Relaxed point defects in MgZn4S5 (P3m1)

Each is one defect in a periodic cell, named by the atoms that it adds and removes. Nearby atoms may have rearranged, and its site needn't be the most stable one. Unless it was free, the lattice is the bulk crystal's, which may come from another functional.

One S vacancy (Mg18S89Zn72, charge +2), loosely relaxed in r2SCAN:
179
Lattice="11.5333 0 0 5.7666 9.9881 0 0 0 31.5492" pbc="T T T"
S 3.846 2.224 0.837
S 7.7 2.224 0.837
S 5.774 5.563 0.839
S 11.539 2.239 0.85
S 9.617 5.557 0.9
S 13.463 5.558 0.901
S 7.706 8.876 0.852
S 11.54 8.884 0.9
S 15.37 8.875 0.857
Zn 11.528 2.79 3.02
Zn 8.18 8.592 3.022
Zn 14.884 8.594 3.025
Zn 3.875 2.238 3.128
Zn 7.655 2.234 3.127
Zn 5.766 5.51 3.128
Zn 9.604 5.545 3.225
Zn 13.463 5.541 3.227
Zn 11.529 8.892 3.227
S 3.847 0.036 4.019
S 7.683 0.034 4.019
S 1.952 3.316 4.017
S 5.77 3.33 3.992
S 9.578 3.32 4.02
S 3.872 6.637 4.016
S 7.666 6.638 4.018
S 11.536 6.664 4.006
Mg 3.857 0.018 6.505
Mg 7.686 0.019 6.503
Mg 1.941 3.336 6.503
Mg 5.771 3.335 6.473
Mg 9.6 3.337 6.504
Mg 7.687 6.65 6.502
Mg 3.857 6.651 6.502
Mg 11.539 6.666 6.492
S 3.857 2.23 7.356
S 7.687 2.23 7.356
S 11.537 2.297 7.381
S 5.772 5.547 7.356
S 9.617 5.557 7.353
S 13.463 5.557 7.352
S 7.755 8.847 7.379
S 11.54 8.886 7.352
S 15.323 8.85 7.377
Mg 0.006 0.007 7.76
Zn 3.847 2.22 9.715
Zn 7.669 2.227 9.714
Zn 5.764 5.525 9.713
Zn 9.613 5.549 9.709
Zn 13.446 5.551 9.71
Zn 11.531 8.867 9.71
Zn 11.525 2.35 9.766
Zn 7.797 8.804 9.764
Zn 15.262 8.809 9.761
S 0.002 0.002 10.358
S 3.866 0.011 10.481
S 7.665 0.017 10.479
S 1.944 3.343 10.482
S 5.76 3.325 10.468
S 9.58 3.345 10.483
S 3.848 6.627 10.48
S 7.686 6.624 10.482
S 11.532 6.658 10.456
Zn 0.006 0.01 12.848
Zn 3.865 0.017 12.843
Zn 7.677 0.021 12.843
Zn 1.941 3.35 12.844
Zn 5.772 3.337 12.833
Zn 9.6 3.355 12.845
Zn 3.852 6.644 12.843
Zn 7.701 6.643 12.844
Zn 11.543 6.672 12.821
S 11.533 2.231 13.531
S 7.695 8.878 13.529
S 15.376 8.88 13.528
S 3.851 2.228 13.578
S 7.688 2.23 13.579
S 5.773 5.547 13.578
S 9.628 5.562 13.582
S 13.452 5.56 13.579
S 11.536 8.878 13.579
Zn 3.838 2.211 15.93
Zn 7.682 2.213 15.931
Zn 11.527 2.203 15.901
Zn 5.762 5.537 15.929
Zn 9.608 5.541 15.933
Zn 13.448 5.542 15.931
Zn 7.677 8.87 15.9
Zn 11.529 8.867 15.931
Zn 15.378 8.87 15.899
S 9.617 3.32 16.65
S 13.444 3.32 16.649
S 5.764 9.981 16.648
S 9.601 9.977 16.648
S 13.462 9.979 16.649
S 5.763 3.323 16.663
S 7.686 6.66 16.65
S 11.531 6.653 16.663
S 15.376 6.66 16.65
Zn 0.007 0.009 18.993
Zn 3.851 0.007 18.993
Zn 7.696 0.007 18.993
Zn 1.928 3.338 18.994
Zn 5.772 3.336 19.005
Zn 9.619 3.336 18.994
Zn 3.852 6.668 18.994
Zn 7.695 6.669 18.995
Zn 11.539 6.667 19.003
S 3.845 2.222 19.742
S 7.694 2.223 19.741
S 11.537 2.224 19.739
S 5.77 5.555 19.741
S 9.612 5.552 19.74
S 13.46 5.554 19.74
S 7.693 8.885 19.739
S 11.537 8.885 19.741
S 15.382 8.884 19.739
Zn 3.835 2.208 22.074
Zn 7.683 2.206 22.073
Zn 11.524 2.209 22.071
Zn 5.757 5.543 22.074
Zn 9.601 5.537 22.072
Zn 13.449 5.536 22.072
Zn 7.68 8.867 22.071
Zn 11.523 8.872 22.073
Zn 15.369 8.868 22.071
S 5.762 3.324 22.829
S 9.607 3.322 22.837
S 13.449 3.321 22.838
S 7.684 6.653 22.837
S 11.528 6.652 22.827
S 15.371 6.654 22.838
S 9.603 9.981 22.837
S 13.451 9.98 22.838
S 17.294 9.981 22.834
Zn 5.773 3.345 25.148
Zn 11.54 6.674 25.145
Zn 3.848 0.012 25.16
Zn 7.7 0.013 25.16
Zn 11.54 0.015 25.155
Zn 9.62 3.342 25.16
Zn 13.459 3.342 25.16
Zn 7.695 6.678 25.16
Zn 15.383 6.678 25.16
S 3.849 2.23 25.929
S 7.691 2.23 25.93
S 11.536 2.224 25.946
S 5.77 5.559 25.929
S 9.617 5.561 25.929
S 13.455 5.56 25.929
S 7.687 8.891 25.948
S 11.537 8.886 25.93
S 15.386 8.891 25.948
Zn 3.838 2.207 28.237
Zn 7.675 2.212 28.239
Zn 5.762 5.525 28.237
Zn 9.608 5.539 28.237
Zn 13.437 5.547 28.238
Zn 11.529 8.851 28.237
Zn 11.528 2.202 28.257
Zn 7.679 8.869 28.259
Zn 15.368 8.864 28.259
S 9.606 3.323 29.045
S 13.454 3.329 29.045
S 3.842 6.642 29.045
S 7.686 6.647 29.045
S 9.616 9.977 29.045
S 13.445 9.983 29.046
S 5.759 3.317 29.054
S 11.525 6.648 29.075
S 5.76 9.978 29.091
Mg 0.002 0.002 31.508
Mg 3.876 0.008 31.457
Mg 7.669 0.009 31.458
Mg 5.772 3.336 31.473
Mg 1.944 3.358 31.456
Mg 9.599 3.357 31.456
Mg 3.841 6.64 31.456
Mg 7.704 6.639 31.455
Mg 11.539 6.665 31.502

One S vacancy (Mg18S89Zn72, charge -2), relaxed in r2SCAN:
179
Lattice="11.5333 0 0 5.7666 9.9881 0 0 0 31.5492" pbc="T T T"
Mg 9.545 3.383 0.036
S 7.63 8.937 0.84
S 15.385 8.914 0.841
S 7.632 2.23 0.915
S 3.788 2.258 0.852
S 11.499 2.255 0.87
S 5.742 5.576 0.866
S 9.584 5.618 0.913
S 13.443 5.56 0.851
S 11.517 8.904 0.867
Zn 3.806 2.242 3.163
Zn 7.649 2.232 3.214
Zn 11.503 2.238 3.171
Zn 5.732 5.571 3.174
Zn 9.579 5.576 3.212
Zn 13.426 5.561 3.164
Zn 7.648 8.903 3.151
Zn 11.5 8.898 3.175
Zn 15.358 8.901 3.156
S 3.812 0.021 3.98
S 7.668 0.007 4
S 11.507 0.024 3.996
S 5.729 3.356 4.001
S 9.584 3.35 4.004
S 13.427 3.351 3.995
S 7.654 6.691 3.998
S 11.518 6.683 4.002
S 15.348 6.685 3.983
Mg 3.84 0.012 6.422
Mg 7.688 0.006 6.441
Mg 11.53 0.012 6.436
Mg 5.758 3.341 6.441
Mg 9.607 3.341 6.443
Mg 13.453 3.341 6.436
Mg 7.682 6.675 6.439
Mg 11.536 6.67 6.443
Mg 15.374 6.67 6.425
S 3.84 2.227 7.348
S 7.684 2.229 7.346
S 11.532 2.232 7.347
S 5.762 5.562 7.346
S 9.608 5.564 7.345
S 13.459 5.56 7.349
S 7.689 8.895 7.347
S 11.528 8.893 7.346
S 15.379 8.886 7.348
Zn 3.835 2.214 9.681
Zn 7.681 2.216 9.679
Zn 11.525 2.216 9.68
Zn 5.757 5.549 9.68
Zn 9.602 5.546 9.679
Zn 13.449 5.544 9.682
Zn 7.679 8.878 9.68
Zn 11.524 8.878 9.68
Zn 15.372 8.873 9.681
S 7.686 -0.001 10.448
S 5.762 3.33 10.446
S 9.607 3.329 10.45
S 7.684 6.66 10.448
S 11.529 6.659 10.445
S 11.528 0.001 10.454
S 13.451 3.328 10.451
S 15.373 6.658 10.453
S 9.605 9.987 10.453
Zn 0.011 0.006 12.802
Zn 3.857 0.006 12.801
Zn 7.699 0.004 12.795
Zn 1.934 3.338 12.799
Zn 5.776 3.338 12.793
Zn 9.623 3.335 12.797
Zn 3.854 6.666 12.802
Zn 7.698 6.665 12.795
Zn 11.544 6.667 12.793
S 3.854 2.223 13.56
S 7.694 2.221 13.552
S 11.542 2.223 13.559
S 5.775 5.551 13.561
S 9.62 5.552 13.553
S 13.46 5.553 13.56
S 7.698 8.879 13.559
S 11.542 8.879 13.561
S 15.383 8.881 13.562
Zn 3.848 2.2 15.923
Zn 7.691 2.197 15.912
Zn 11.536 2.196 15.923
Zn 5.772 5.522 15.923
Zn 9.613 5.523 15.913
Zn 13.454 5.525 15.923
Zn 7.691 8.852 15.922
Zn 11.537 8.854 15.923
Zn 15.378 8.859 15.926
S 1.929 3.31 16.66
S 5.778 3.306 16.665
S 9.614 3.309 16.658
S 3.851 6.637 16.652
S 7.699 6.635 16.661
S 11.533 6.637 16.665
S 5.773 9.967 16.659
S 9.618 9.969 16.656
S 13.459 9.975 16.664
Zn 1.953 3.31 19.037
Zn 5.805 3.307 19.042
Zn 9.637 3.314 19.027
Zn 3.869 6.64 19.022
Zn 7.726 6.63 19.037
Zn 11.555 6.633 19.043
Zn 5.798 9.964 19.037
Zn 9.646 9.966 19.025
Zn 13.479 9.987 19.04
S 11.554 2.199 19.736
S 7.726 8.849 19.743
S 15.393 8.855 19.742
S 3.876 2.193 19.756
S 7.725 2.209 19.802
S 5.788 5.529 19.763
S 9.637 5.515 19.799
S 13.481 5.53 19.761
S 11.56 8.856 19.765
Zn 3.849 2.185 22.139
Zn 11.538 2.181 22.118
Zn 5.771 5.514 22.147
Zn 7.698 8.834 22.122
Zn 11.54 8.846 22.144
Zn 15.377 8.84 22.126
Zn 7.798 2.227 22.217
Zn 9.648 5.429 22.215
Zn 13.464 5.506 22.154
S 1.936 3.293 22.828
S 5.775 9.929 22.777
S 5.8 3.291 22.864
S 3.852 6.631 22.868
S 7.715 6.609 22.851
S 11.549 6.634 22.883
S 9.624 9.952 22.875
S 13.467 9.965 22.872
S 9.708 3.266 23.065
Zn 0.441 0.451 25.105
Zn 1.604 2.566 25.157
Zn 5.803 3.32 25.233
Zn 7.717 6.63 25.216
Zn 11.591 6.589 25.272
Zn 15.321 6.696 25.259
Zn 9.697 9.959 25.26
Zn 13.558 9.984 25.259
Zn 9.999 3.18 25.816
S 13.466 5.398 25.908
S 7.777 8.822 25.942
S 15.533 8.959 25.898
S 3.885 2.195 25.958
S 7.726 2.221 25.987
S 5.76 5.553 25.958
S 9.615 5.56 26
S 11.621 8.841 25.968
Zn 11.285 2.492 27.77
Zn 13.42 5.546 28.202
Zn 7.613 8.958 28.246
Zn 15.395 8.953 28.204
Zn 3.745 2.246 28.266
Zn 7.618 2.254 28.306
Zn 5.722 5.574 28.282
Zn 9.524 5.591 28.312
Zn 11.506 8.892 28.288
S 11.497 0.188 28.938
S 13.32 3.326 28.98
S 15.332 6.716 29.037
S 3.815 0.023 29.078
S 7.667 0.016 29.077
S 5.669 3.355 29.081
S 7.61 6.746 29.083
S 11.504 6.674 29.079
S 9.415 3.443 29.219
Mg 11.498 0.078 31.365
Mg 13.393 3.349 31.404
Mg 3.82 0.026 31.497
Mg 7.678 0.025 31.494
Mg 5.734 3.351 31.498
Mg 7.661 6.699 31.498
Mg 11.517 6.678 31.495
Mg 15.356 6.689 31.463

One S vacancy (Mg18S89Zn72, charge +1, atomic moments summing to 0.3 μB), relaxed in r2SCAN:
179
Lattice="11.5333 0 0 5.7666 9.9881 0 0 0 31.5492" pbc="T T T"
S 11.536 2.224 0.84
S 7.692 8.881 0.841
S 3.846 2.223 0.855
S 7.691 2.225 0.858
S 5.77 5.551 0.859
S 9.617 5.555 0.872
S 13.459 5.553 0.878
S 11.536 8.884 0.879
S 15.378 8.88 0.852
Zn 11.531 2.388 3.11
Zn 7.813 8.8 3.117
Zn 3.847 2.22 3.165
Zn 7.673 2.223 3.171
Zn 5.763 5.531 3.172
Zn 9.617 5.555 3.195
Zn 13.457 5.557 3.204
Zn 15.334 8.85 3.15
Zn 11.539 8.881 3.207
S 3.827 0.006 3.989
S 7.718 0.008 3.983
S 1.921 3.317 3.991
S 5.76 3.325 3.992
S 9.609 3.32 3.991
S 3.864 6.676 3.984
S 7.677 6.662 3.991
S 11.535 6.663 4.001
Mg 3.856 0.02 6.45
Mg 7.688 0.023 6.442
Mg 7.682 6.647 6.45
Mg 3.862 6.65 6.442
Mg 1.943 3.335 6.452
Mg 5.77 3.334 6.455
Mg 9.596 3.335 6.451
Mg 11.54 6.666 6.465
S 3.851 2.227 7.348
S 9.612 5.553 7.338
S 13.47 5.554 7.337
S 11.541 8.894 7.336
S 7.691 2.227 7.35
S 11.536 2.317 7.386
S 5.771 5.551 7.352
S 7.772 8.836 7.386
S 15.304 8.839 7.386
Mg 0.004 0.005 7.637
Zn 3.845 2.218 9.688
Zn 7.672 2.223 9.689
Zn 11.527 2.344 9.746
Zn 5.763 5.53 9.69
Zn 9.61 5.548 9.679
Zn 13.45 5.548 9.678
Zn 7.793 8.808 9.745
Zn 15.261 8.809 9.742
Zn 11.53 8.873 9.678
S -0.001 0 10.324
S 11.533 6.659 10.438
S 3.868 0.013 10.474
S 7.661 0.018 10.474
S 1.946 3.345 10.473
S 5.76 3.325 10.455
S 9.58 3.346 10.473
S 3.845 6.624 10.476
S 7.687 6.624 10.475
Zn 3.863 0.016 12.821
Zn 7.684 0.023 12.821
Zn 11.538 0.01 12.78
Zn 5.772 3.34 12.803
Zn 1.939 3.35 12.82
Zn 9.607 3.354 12.82
Zn 3.854 6.65 12.823
Zn 7.703 6.65 12.823
Zn 11.542 6.674 12.787
S 11.535 2.22 13.523
S 7.684 8.886 13.522
S 15.386 8.886 13.523
S 3.851 2.229 13.564
S 7.689 2.234 13.565
S 5.775 5.549 13.566
S 9.628 5.562 13.568
S 13.451 5.562 13.564
S 11.538 8.88 13.564
Zn 3.837 2.208 15.911
Zn 7.68 2.21 15.912
Zn 11.529 2.198 15.882
Zn 5.761 5.533 15.911
Zn 9.606 5.538 15.913
Zn 13.445 5.54 15.91
Zn 7.678 8.869 15.882
Zn 11.528 8.862 15.91
Zn 15.375 8.867 15.882
S 9.616 3.317 16.645
S 13.445 3.32 16.646
S 3.842 6.656 16.646
S 7.685 6.658 16.646
S 5.762 9.977 16.641
S 9.603 9.976 16.645
S 13.458 9.977 16.645
S 5.762 3.32 16.66
S 11.529 6.65 16.661
Zn 0.007 0.009 18.989
Zn 3.85 0.007 18.991
Zn 7.696 0.007 18.991
Zn 1.927 3.338 18.992
Zn 5.772 3.337 19.003
Zn 9.619 3.336 18.991
Zn 3.851 6.669 18.992
Zn 7.694 6.669 18.991
Zn 11.538 6.666 19.002
S 3.845 2.223 19.748
S 7.694 2.223 19.748
S 11.537 2.223 19.746
S 5.769 5.556 19.748
S 9.611 5.552 19.747
S 13.46 5.554 19.748
S 7.691 8.884 19.746
S 11.536 8.885 19.748
S 15.382 8.884 19.746
Zn 3.836 2.211 22.088
Zn 7.682 2.209 22.087
Zn 11.525 2.21 22.087
Zn 5.758 5.542 22.088
Zn 9.603 5.54 22.087
Zn 13.448 5.539 22.088
Zn 7.68 8.869 22.087
Zn 11.524 8.871 22.088
Zn 15.37 8.87 22.087
S 5.762 3.324 22.847
S 9.607 3.324 22.85
S 7.685 6.653 22.85
S 11.528 6.654 22.848
S 9.605 9.982 22.85
S 13.451 9.982 22.85
S 13.45 3.324 22.85
S 15.372 6.654 22.85
S 17.295 9.983 22.851
Zn 0.005 0.009 25.185
Zn 3.848 0.009 25.184
Zn 7.694 0.009 25.184
Zn 1.927 3.338 25.184
Zn 5.771 3.338 25.182
Zn 9.615 3.337 25.184
Zn 3.849 6.668 25.185
Zn 7.693 6.667 25.184
Zn 11.538 6.669 25.182
S 9.613 5.554 25.949
S 13.456 5.554 25.949
S 11.534 8.884 25.95
S 3.846 2.224 25.951
S 7.689 2.225 25.951
S 11.534 2.225 25.952
S 5.768 5.553 25.951
S 7.69 8.883 25.953
S 15.379 8.884 25.953
Zn 3.836 2.21 28.276
Zn 7.681 2.211 28.276
Zn 11.526 2.21 28.277
Zn 5.76 5.537 28.276
Zn 9.606 5.541 28.274
Zn 13.446 5.544 28.274
Zn 7.681 8.868 28.278
Zn 11.528 8.864 28.275
Zn 15.371 8.869 28.278
S 5.762 3.322 29.062
S 9.608 3.326 29.061
S 13.451 3.327 29.06
S 3.841 6.652 29.062
S 7.686 6.652 29.061
S 11.529 6.652 29.072
S 5.764 9.983 29.071
S 9.61 9.981 29.061
S 13.451 9.982 29.062
Mg 3.86 0.006 31.494
Mg 7.681 0.006 31.498
Mg 1.935 3.344 31.493
Mg 5.768 3.333 31.499
Mg 9.601 3.342 31.493
Mg 7.692 6.647 31.494
Mg 3.844 6.652 31.498
Mg 11.539 6.666 31.512
Mg 17.295 9.985 31.504

One S vacancy (Mg18S89Zn72, charge -1, atomic moments summing to 0.6 μB), relaxed in r2SCAN:
179
Lattice="11.5333 0 0 5.7666 9.9881 0 0 0 31.5492" pbc="T T T"
S 3.785 2.265 0.844
S 13.438 5.558 0.843
S 7.629 8.941 0.835
S 15.386 8.925 0.831
S 7.655 2.252 0.865
S 11.501 2.259 0.855
S 5.737 5.582 0.857
S 9.582 5.592 0.865
S 11.514 8.91 0.865
Zn 3.803 2.245 3.171
Zn 7.654 2.242 3.183
Zn 11.499 2.24 3.175
Zn 5.731 5.572 3.178
Zn 9.576 5.572 3.183
Zn 13.423 5.566 3.17
Zn 7.646 8.906 3.163
Zn 11.498 8.9 3.185
Zn 15.352 8.905 3.161
S 3.81 0.025 3.972
S 7.664 0.021 3.978
S 11.503 0.026 3.985
S 5.733 3.354 3.98
S 9.581 3.355 3.985
S 13.423 3.355 3.983
S 7.657 6.689 3.977
S 11.507 6.682 3.983
S 15.346 6.688 3.972
Mg 3.835 0.016 6.429
Mg 7.684 0.015 6.435
Mg 11.526 0.017 6.439
Mg 5.757 3.344 6.436
Mg 9.603 3.345 6.44
Mg 13.448 3.344 6.438
Mg 7.681 6.677 6.434
Mg 11.528 6.673 6.438
Mg 15.369 6.675 6.428
S 3.838 2.233 7.341
S 7.681 2.235 7.341
S 11.526 2.237 7.344
S 5.76 5.565 7.336
S 9.604 5.567 7.341
S 13.452 5.565 7.34
S 7.684 8.895 7.341
S 11.526 8.896 7.336
S 15.373 8.892 7.34
Zn 3.834 2.216 9.679
Zn 7.678 2.217 9.679
Zn 11.525 2.217 9.681
Zn 5.755 5.549 9.675
Zn 9.601 5.549 9.679
Zn 13.448 5.548 9.679
Zn 7.678 8.878 9.679
Zn 11.524 8.878 9.675
Zn 15.369 8.875 9.678
S 3.839 -0.001 10.448
S 7.685 -0.001 10.447
S 5.76 3.332 10.445
S 9.606 3.33 10.445
S 13.45 3.331 10.449
S 7.681 6.661 10.445
S 11.529 6.661 10.444
S 11.526 0 10.451
S 15.373 6.66 10.451
Zn 7.701 0 12.792
Zn 1.938 3.331 12.794
Zn 5.78 3.333 12.79
Zn 9.624 3.332 12.791
Zn 3.86 6.657 12.797
Zn 7.702 6.658 12.791
Zn 11.545 6.661 12.79
Zn 5.782 9.987 12.796
Zn 9.63 9.987 12.795
S 3.857 2.216 13.562
S 7.698 2.218 13.559
S 11.543 2.218 13.558
S 5.78 5.545 13.57
S 9.621 5.547 13.562
S 13.463 5.548 13.562
S 7.703 8.873 13.561
S 11.546 8.873 13.57
S 15.386 8.874 13.56
Zn 3.847 2.193 15.914
Zn 7.691 2.19 15.91
Zn 11.536 2.19 15.911
Zn 5.767 5.522 15.924
Zn 9.615 5.52 15.912
Zn 13.457 5.52 15.915
Zn 7.689 8.85 15.913
Zn 11.535 8.852 15.924
Zn 15.381 8.853 15.914
S 1.928 3.305 16.675
S 5.776 3.302 16.677
S 9.616 3.305 16.67
S 3.846 6.638 16.676
S 7.699 6.634 16.674
S 11.539 6.633 16.677
S 5.774 9.965 16.677
S 9.614 9.967 16.674
S 13.465 9.967 16.678
Zn 1.954 3.31 19.031
Zn 5.803 3.306 19.038
Zn 9.629 3.319 19.023
Zn 3.869 6.638 19.032
Zn 7.727 6.632 19.034
Zn 11.565 6.632 19.038
Zn 5.797 9.97 19.032
Zn 9.642 9.97 19.029
Zn 13.487 9.977 19.037
S 3.871 2.198 19.793
S 7.723 2.203 19.819
S 11.548 2.206 19.763
S 5.791 5.528 19.778
S 9.641 5.519 19.817
S 13.482 5.52 19.801
S 7.718 8.852 19.774
S 11.561 8.855 19.775
S 15.403 8.856 19.778
Zn 11.539 2.187 22.108
Zn 5.77 5.511 22.135
Zn 7.693 8.842 22.133
Zn 11.537 8.842 22.128
Zn 15.388 8.848 22.142
Zn 3.834 2.187 22.16
Zn 7.765 2.205 22.201
Zn 9.645 5.45 22.198
Zn 13.459 5.496 22.176
S 1.907 3.276 22.927
S 5.79 3.293 22.88
S 3.856 6.631 22.884
S 7.709 6.613 22.866
S 11.547 6.635 22.894
S 5.782 9.963 22.866
S 9.627 9.95 22.886
S 13.464 9.956 22.884
S 9.69 3.266 23.061
Zn 7.775 0.004 25.24
Zn 0.267 0.35 25.222
Zn 5.785 3.32 25.226
Zn 7.715 6.636 25.211
Zn 15.359 6.666 25.241
Zn 9.692 9.961 25.245
Zn 13.101 2.778 25.29
Zn 11.592 6.616 25.256
Zn 9.92 3.211 25.578
S 13.456 5.399 25.917
S 15.52 8.959 25.909
S 3.838 2.193 25.963
S 7.735 2.225 25.984
S 5.773 5.545 25.972
S 9.633 5.552 25.992
S 7.758 8.852 25.957
S 11.616 8.855 25.976
Zn 11.376 2.405 27.712
Zn 13.428 5.557 28.221
Zn 15.391 8.94 28.227
Zn 3.775 2.237 28.282
Zn 7.65 2.244 28.305
Zn 5.732 5.573 28.298
Zn 9.564 5.585 28.307
Zn 7.638 8.934 28.274
Zn 11.512 8.892 28.299
S 11.506 0.185 28.915
S 13.333 3.322 28.954
S 15.343 6.712 29.043
S 3.824 0.018 29.082
S 7.677 0.015 29.073
S 5.709 3.35 29.073
S 9.553 3.376 29.081
S 7.642 6.716 29.08
S 11.518 6.676 29.079
Mg 11.502 0.084 31.375
Mg 13.393 3.35 31.407
Mg 3.819 0.031 31.515
Mg 7.673 0.03 31.507
Mg 5.728 3.357 31.51
Mg 9.577 3.368 31.502
Mg 7.658 6.705 31.514
Mg 11.515 6.686 31.51
Mg 15.349 6.696 31.486

One Mg vacancy (Mg17S90Zn72, charge -2), relaxed in r2SCAN:
179
Lattice="11.5333 0 0 5.7666 9.9881 0 0 0 31.5492" pbc="T T T"
Mg 9.693 3.264 0.042
Mg 13.384 3.266 0.04
Mg 11.532 6.663 0.028
Mg 7.669 6.771 0.04
Mg 15.397 6.765 0.041
Mg 9.516 9.967 0.041
Mg 13.55 9.961 0.043
S 11.542 2.072 0.831
S 7.562 8.966 0.833
S 15.499 8.955 0.845
S 3.861 2.236 0.868
S 7.684 2.232 0.868
S 9.59 5.543 0.853
S 13.476 5.542 0.85
S 5.769 5.551 0.869
S 11.532 8.908 0.851
Zn 11.531 2.181 3.067
Zn 7.656 8.898 3.068
Zn 15.396 8.894 3.081
Zn 3.832 2.219 3.175
Zn 7.689 2.207 3.177
Zn 9.594 5.543 3.165
Zn 13.458 5.532 3.163
Zn 5.75 5.56 3.177
Zn 11.515 8.892 3.163
S 3.835 0.004 3.983
S 11.532 0.002 4.024
S 5.766 3.334 3.988
S 9.616 3.327 3.974
S 13.447 3.326 3.982
S 7.684 6.671 3.974
S 11.532 6.662 3.968
S 15.363 6.668 3.981
S 13.449 9.979 3.981
Mg 0.005 0.007 6.414
Mg 3.844 0.005 6.398
Mg 7.699 0.004 6.398
Mg 1.923 3.332 6.398
Mg 5.772 3.337 6.409
Mg 9.62 3.332 6.393
Mg 7.693 6.672 6.393
Mg 11.537 6.665 6.394
Mg 15.383 6.671 6.398
S 3.849 2.227 7.335
S 7.697 2.226 7.335
S 11.538 2.231 7.347
S 5.773 5.56 7.335
S 9.615 5.556 7.328
S 13.461 5.557 7.329
S 7.698 8.883 7.347
S 11.539 8.885 7.329
S 15.38 8.884 7.348
Zn 3.836 2.211 9.644
Zn 7.683 2.21 9.644
Zn 5.759 5.544 9.644
Zn 9.604 5.541 9.637
Zn 13.448 5.541 9.638
Zn 11.526 8.869 9.638
Zn 11.526 2.214 9.651
Zn 7.682 8.871 9.652
Zn 15.37 8.871 9.653
S 5.764 3.326 10.442
S 9.606 3.328 10.447
S 13.453 3.328 10.447
S 7.687 6.653 10.446
S 11.53 6.654 10.441
S 15.372 6.654 10.447
S 9.61 9.984 10.446
S 13.45 9.984 10.447
S 17.297 9.986 10.453
Zn 0.007 0.01 12.777
Zn 3.852 0.01 12.773
Zn 7.694 0.01 12.773
Zn 1.93 3.341 12.774
Zn 5.774 3.34 12.77
Zn 9.616 3.341 12.773
Zn 3.851 6.668 12.773
Zn 7.696 6.667 12.773
Zn 11.54 6.669 12.769
S 3.849 2.226 13.554
S 7.691 2.226 13.554
S 11.536 2.228 13.553
S 5.77 5.555 13.554
S 9.616 5.556 13.555
S 13.457 5.556 13.554
S 7.694 8.883 13.554
S 11.536 8.884 13.556
S 15.379 8.884 13.553
Zn 3.838 2.206 15.889
Zn 7.684 2.206 15.889
Zn 11.527 2.206 15.888
Zn 5.76 5.536 15.889
Zn 9.605 5.535 15.889
Zn 13.45 5.536 15.889
Zn 7.682 8.864 15.889
Zn 11.528 8.865 15.89
Zn 15.373 8.865 15.888
S 1.919 3.321 16.66
S 5.765 3.32 16.659
S 9.61 3.32 16.661
S 7.686 6.649 16.66
S 11.531 6.649 16.659
S 3.842 6.651 16.661
S 5.765 9.98 16.661
S 9.608 9.979 16.659
S 13.454 9.979 16.659
Zn 0.007 0.009 19.011
Zn 3.851 0.008 19.008
Zn 7.695 0.009 19.009
Zn 1.929 3.339 19.01
Zn 5.773 3.338 19.008
Zn 9.618 3.338 19.01
Zn 3.852 6.668 19.01
Zn 7.696 6.669 19.01
Zn 11.539 6.668 19.008
S 3.848 2.224 19.763
S 7.691 2.226 19.764
S 11.537 2.225 19.764
S 5.771 5.554 19.763
S 9.615 5.554 19.763
S 13.458 5.556 19.762
S 7.694 8.885 19.765
S 11.537 8.884 19.763
S 15.381 8.884 19.764
Zn 3.839 2.211 22.125
Zn 7.682 2.211 22.125
Zn 11.528 2.205 22.127
Zn 5.761 5.537 22.125
Zn 9.606 5.538 22.125
Zn 13.449 5.539 22.124
Zn 7.68 8.87 22.128
Zn 11.527 8.867 22.125
Zn 15.372 8.869 22.127
S 1.919 3.324 22.872
S 5.764 3.324 22.877
S 9.608 3.323 22.871
S 3.841 6.65 22.869
S 7.686 6.651 22.87
S 11.53 6.652 22.877
S 5.762 9.98 22.873
S 9.61 9.983 22.87
S 13.45 9.983 22.87
Zn 3.847 0.009 25.248
Zn 7.699 0.005 25.247
Zn 9.622 3.337 25.249
Zn 13.458 3.338 25.249
Zn 7.695 6.675 25.248
Zn 15.381 6.676 25.247
Zn 0.008 0.01 25.262
Zn 5.774 3.34 25.256
Zn 11.539 6.668 25.256
S 3.846 2.227 25.984
S 7.694 2.223 25.981
S 11.537 2.231 25.973
S 5.768 5.559 25.979
S 9.611 5.555 25.982
S 13.46 5.554 25.982
S 7.697 8.883 25.972
S 11.535 8.887 25.979
S 15.378 8.885 25.972
Zn 11.517 2.129 28.373
Zn 3.829 2.206 28.366
Zn 7.693 2.196 28.364
Zn 9.6 5.536 28.366
Zn 13.454 5.525 28.362
Zn 5.752 5.566 28.362
Zn 7.604 8.906 28.372
Zn 11.516 8.887 28.36
Zn 15.429 8.906 28.372
S 5.767 3.332 29.073
S 9.608 3.323 29.09
S 13.444 3.317 29.089
S 7.688 6.657 29.089
S 11.534 6.659 29.095
S 15.36 6.658 29.092
S 9.596 9.98 29.091
S 13.448 9.973 29.094
S 17.285 9.978 29.124
Mg 5.773 3.341 31.538
